Relaxed structures from a DFT study of the gas-phase reaction Zr(N(CH3)2)4 + HOSiH2OSiH2OH → Zr(OSiH2OSiH2OH)(N(CH3)2)3 + HN(CH3)2; second reactant: a molecular model of a pair of neighbouring silanols, surface modeled: silica

They can include metastable forms and fragments. Learned potentials proposed many of the starting structures.

The products' complex (8 C, 30 H, 4 N, 3 O, 2 Si and 1 Zr atoms, singlet), relaxed in ωB97X-D3(BJ):
48
pbc="F F F"
Zr 0.133 0.019 0.166
C 1.243 1.567 2.559
H 1.984 1.727 1.76
H 0.903 2.569 2.893
H 1.766 1.093 3.414
N 0.139 0.761 2.081
C -0.881 0.58 3.087
H -1.251 1.551 3.477
H -0.514 0.005 3.962
H -1.746 0.038 2.674
C -1.721 2.738 0.326
H -0.777 3.217 0.033
H -2.562 3.415 0.09
H -1.691 2.551 1.405
N -1.838 1.46 -0.398
C -2.058 1.697 -1.831
H -2.197 0.745 -2.358
H -2.933 2.348 -2.008
H -1.166 2.188 -2.246
C 1.877 -2.64 -0.017
H 2.599 -3.002 -0.777
H 0.894 -3.065 -0.271
H 2.187 -3.079 0.954
N 1.826 -1.194 0.027
C 3.154 -0.64 0.204
H 3.122 0.459 0.251
H 3.827 -0.912 -0.635
H 3.633 -0.996 1.139
C -1.123 -2.34 1.413
H -0.16 -2.095 1.895
H -1.909 -2.24 2.187
H -1.079 -3.409 1.124
N -1.366 -1.47 0.272
C -2.676 -1.696 -0.293
H -2.827 -1.087 -1.198
H -3.491 -1.447 0.421
H -2.834 -2.755 -0.584
O -0.252 -0.821 -2.168
H -2.636 0.953 -0.028
Si 1.085 -0.926 -3.168
H 1.909 -2.095 -2.801
H 0.583 -1.084 -4.554
O 1.898 0.468 -3.077
Si 1.88 1.822 -2.129
H 1.314 2.917 -2.964
H 3.294 2.135 -1.801
O 0.989 1.588 -0.816
H -0.548 -1.617 -1.692
